Relaxed crystal structures

RbTa(PO4)2 (C2/m), relaxed in r2SCAN:
{"group": "C2/m", "cell": {"a": 8.642, "b": 5.239, "c": 8.418, "beta": 93.49}, "sites": [["Rb", "2a", 0, 0, 0], ["Ta", "2c", 0, 0, 0.5], ["P", "4i", 0.3582, 0, 0.7027], ["O", "4i", 0.215, 0, 0.5808], ["O", "4i", 0.3187, 0, 0.8707], ["O", "8j", 0.0444, 0.2632, 0.3416]]}

AlThTaO6 (Cm), relaxed in r2SCAN:
{"group": "Cm", "cell": {"a": 9.754, "b": 3.849, "c": 7.068, "beta": 118.38}, "sites": [["Th", "2a", 0, 0, 0], ["Ta", "2a", 0.8439, 0, 0.4251], ["Al", "2a", 0.193, 0, 0.6223], ["O", "2a", 1.007, 0, 0.3429], ["O", "2a", 0.0441, 0, 0.7104], ["O", "2a", 0.6771, 0, 0.1342], ["O", "2a", 0.3606, 0, 0.8947], ["O", "2a", 0.307, 0, 0.4455], ["O", "2a", 0.7354, 0, 0.6118]]}

GaThTaO6 (Cm), relaxed in r2SCAN:
{"group": "Cm", "cell": {"a": 10.045, "b": 3.861, "c": 7.131, "beta": 119.37}, "sites": [["Th", "2a", 0, 0, 0], ["Ta", "2a", 0.8375, 0, 0.4124], ["Ga", "2a", 0.1868, 0, 0.6238], ["O", "2a", -0.0041, 0, 0.3323], ["O", "2a", 0.0332, 0, 0.7046], ["O", "2a", 0.6685, 0, 0.123], ["O", "2a", 0.3598, 0, 0.9037], ["O", "2a", 0.2998, 0, 0.4199], ["O", "2a", 0.7374, 0, 0.6044]]}

AlTaO4 (P21/c), relaxed in r2SCAN:
{"group": "P2_1/c", "cell": {"a": 5.895, "b": 4.599, "c": 5.478, "beta": 123.27}, "sites": [["Ta", "2a", 0, 0, 0], ["Al", "2b", 0.5, 0, 0], ["O", "4e", 0.1596, 0.3116, 0.3033], ["O", "4e", 0.6497, 0.2991, 0.302]]}

CaThTa2O8 (P2), relaxed in r2SCAN:
{"group": "P2", "cell": {"a": 5.223, "b": 5.58, "c": 5.383, "beta": 96.7}, "sites": [["Th", "1a", 0, 0.769, 0], ["Ca", "1b", 0, 0.2313, 0.5], ["Ta", "1c", 0.5, 0.3061, 0], ["Ta", "1d", 0.5, 0.6782, 0.5], ["O", "2e", 0.276, 0.4354, 0.2423], ["O", "2e", 0.7254, 0.5642, 0.2508], ["O", "2e", 0.2544, 0.0873, 0.8586], ["O", "2e", 0.7432, 0.9005, 0.6435]]}

SrThTa2O8 (P2), relaxed in r2SCAN:
{"group": "P2", "cell": {"a": 5.28, "b": 5.672, "c": 5.459, "beta": 96.71}, "sites": [["Th", "1a", 0, 0.772, 0], ["Sr", "1b", 0, 0.2361, 0.5], ["Ta", "1c", 0.5, 0.313, 0], ["Ta", "1d", 0.5, 0.6778, 0.5], ["O", "2e", 0.2837, 0.4432, 0.2394], ["O", "2e", 0.7265, 0.5706, 0.2499], ["O", "2e", 0.2569, 0.0914, 0.874], ["O", "2e", 0.7409, 0.8936, 0.6445]]}

ZnThTa2O8 (P2), relaxed in r2SCAN:
{"group": "P2", "cell": {"a": 5.066, "b": 5.818, "c": 5.179, "beta": 93.36}, "sites": [["Th", "1a", 0, 0.765, 0], ["Zn", "1b", 0, 0.1694, 0.5], ["Ta", "1c", 0.5, 0.2718, 0], ["Ta", "1d", 0.5, 0.62, 0.5], ["O", "2e", 0.2733, 0.3571, 0.2954], ["O", "2e", 0.6961, 0.5476, 0.1961], ["O", "2e", 0.2404, 0.0814, 0.8352], ["O", "2e", 0.7481, 0.8376, 0.634]]}

Ta3O7F (Cmm2), relaxed in PBEsol:
{"group": "Cmm2", "cell": {"a": 6.439, "b": 10.672, "c": 3.852}, "sites": [["Ta", "2a", 0, 0, 0.035], ["Ta", "4e", 0, 0.3019, -0.0018], ["O", "8f", 0.1917, 0.1461, 0.0052], ["F", "2b", 0, 0.5, 0.0043], ["O", "2a", 0, 0, 0.516], ["O", "4e", 0, 0.3143, 0.5035]]}

HfTa2O6F2 (Cmm2), relaxed in r2SCAN:
{"group": "Cmm2", "cell": {"a": 6.4, "b": 10.887, "c": 3.97}, "sites": [["Hf", "2a", 0, 0, 0], ["Ta", "4e", 0, 0.3013, 0.054], ["O", "8f", 0.1932, 0.1477, 0.021], ["F", "2b", 0, 0.5, 0.0216], ["F", "2a", 0, 0, 0.5039], ["O", "4e", 0, 0.3087, 0.5172]]}

HfTa2O6F2 (Cm), relaxed in r2SCAN:
{"group": "Cm", "cell": {"a": 10.676, "b": 6.488, "c": 3.985, "beta": 90.15}, "sites": [["Hf", "2a", 0, 0, 0], ["Ta", "2a", 0.302, 0, 0.9373], ["Ta", "2a", 0.6046, 0, 0.0337], ["O", "2a", 0.3004, 0, 0.4818], ["O", "2a", 0.6114, 0, 0.4925], ["O", "4b", 0.1593, 0.1949, 0.9922], ["O", "4b", 0.4478, 0.1887, 0.997], ["F", "2a", 0.8002, 0, 0.9961], ["F", "2a", 0.9807, 0, 0.4991]]}
